Relaxed structures: MgAl2Se4 on BiOBr

In the stack, the two sheets are strained by up to about 3% to share a cell.

The stack (Al24Bi20Br20Mg12O20Se48), relaxed in r2SCAN+rVV10:
144
Lattice="7.7686 0 0 3.8843 19.8033 0 0 0 32.8051" pbc="T T F"
Br 3.885 1.979 7.015
Br 7.77 1.979 7.015
Br 3.882 5.94 7.014
Br 7.766 5.94 7.014
Br 3.884 9.9 7.015
Br 7.769 9.9 7.015
Br 3.885 13.86 7.013
Br 7.77 13.86 7.013
Br 3.883 17.822 7.015
Br 7.767 17.822 7.015
Bi 1.942 3.962 8.6
Bi 5.826 3.962 8.6
Bi 1.942 7.922 8.6
Bi 5.826 7.921 8.6
Bi 5.826 11.88 8.601
Bi 9.711 11.88 8.601
Bi 5.826 15.838 8.6
Bi 9.711 15.838 8.6
Bi 5.826 19.801 8.597
Bi 9.71 19.801 8.597
O 1.942 1.976 9.835
O 5.827 1.976 9.835
O 1.941 5.941 9.833
O 5.825 5.941 9.833
O 1.942 9.9 9.839
O 5.827 9.9 9.839
O 5.826 13.86 9.833
O 9.71 13.86 9.833
O 5.826 17.823 9.836
O 9.71 17.823 9.836
O 3.883 3.959 9.856
O 7.767 3.959 9.856
O 3.885 7.922 9.86
O 7.769 7.922 9.86
O 3.884 11.879 9.86
O 7.769 11.879 9.86
O 3.883 15.842 9.857
O 7.768 15.842 9.857
O 3.885 19.801 9.858
O 7.77 19.801 9.858
Bi 3.884 1.977 11.09
Bi 7.768 1.977 11.09
Bi 3.885 5.941 11.094
Bi 7.769 5.941 11.094
Bi 3.883 9.9 11.097
Bi 7.767 9.9 11.097
Bi 3.886 13.86 11.097
Bi 7.771 13.86 11.097
Bi 3.883 17.822 11.091
Bi 7.767 17.822 11.091
Br 1.934 3.972 12.649
Br 5.818 3.972 12.649
Br 1.945 7.921 12.687
Br 5.83 7.921 12.687
Br 5.827 11.885 12.685
Br 9.712 11.885 12.685
Br 5.818 15.825 12.66
Br 9.702 15.825 12.66
Br 5.837 19.8 12.684
Br 9.721 19.8 12.684
Se 0.305 0.184 16.224
Se 4.19 0.184 16.224
Se 2.256 3.474 16.249
Se 6.141 3.474 16.249
Se 4.193 6.771 16.212
Se 8.077 6.771 16.212
Se 2.254 10.08 16.216
Se 6.138 10.08 16.216
Se 4.191 13.387 16.209
Se 8.075 13.387 16.209
Se 6.142 16.693 16.241
Se 10.026 16.693 16.241
Al 2.249 1.264 17.297
Al 6.133 1.264 17.297
Al 4.196 4.569 17.303
Al 8.081 4.569 17.303
Al 2.252 7.866 17.28
Al 6.137 7.866 17.28
Al 4.194 11.173 17.282
Al 8.079 11.173 17.282
Al 6.136 14.472 17.289
Al 10.02 14.472 17.289
Al 4.198 17.78 17.299
Al 8.082 17.78 17.299
Se 2.253 1.254 19.579
Se 6.137 1.254 19.579
Se 4.198 4.556 19.584
Se 8.082 4.556 19.584
Se 2.249 7.858 19.566
Se 6.133 7.858 19.566
Se 4.198 11.158 19.567
Se 8.082 11.158 19.567
Se 6.138 14.454 19.573
Se 10.023 14.454 19.573
Se 4.192 17.762 19.58
Se 8.076 17.762 19.58
Mg 0.313 0.181 21.022
Mg 4.198 0.181 21.022
Mg 2.259 3.471 21.03
Mg 6.143 3.471 21.03
Mg 4.184 6.78 21.016
Mg 8.068 6.78 21.016
Mg 2.259 10.081 21.021
Mg 6.144 10.081 21.021
Mg 4.201 13.372 21.029
Mg 8.085 13.372 21.029
Mg 6.126 16.682 21.017
Mg 10.01 16.682 21.017
Se 4.196 2.389 22.471
Se 8.08 2.389 22.471
Se 2.247 5.693 22.466
Se 6.131 5.693 22.466
Se 4.197 8.993 22.464
Se 8.081 8.993 22.464
Se 6.138 12.29 22.469
Se 10.022 12.29 22.469
Se 4.189 15.593 22.465
Se 8.073 15.593 22.465
Se 6.139 18.894 22.467
Se 10.023 18.894 22.467
Al 2.252 5.67 24.748
Al 6.137 5.67 24.748
Al 4.193 8.968 24.747
Al 8.077 8.968 24.747
Al 4.195 15.572 24.747
Al 8.079 15.572 24.747
Al 6.135 18.871 24.748
Al 10.02 18.871 24.748
Al 4.194 2.367 24.753
Al 8.078 2.367 24.753
Al 6.136 12.269 24.752
Al 10.021 12.269 24.752
Se 0.309 0.157 25.814
Se 4.193 0.157 25.814
Se 2.253 3.46 25.813
Se 6.137 3.46 25.813
Se 4.194 6.759 25.814
Se 8.079 6.759 25.814
Se 2.251 10.058 25.813
Se 6.135 10.058 25.813
Se 4.195 13.361 25.812
Se 8.079 13.361 25.812
Se 6.137 16.66 25.814
Se 10.021 16.66 25.814
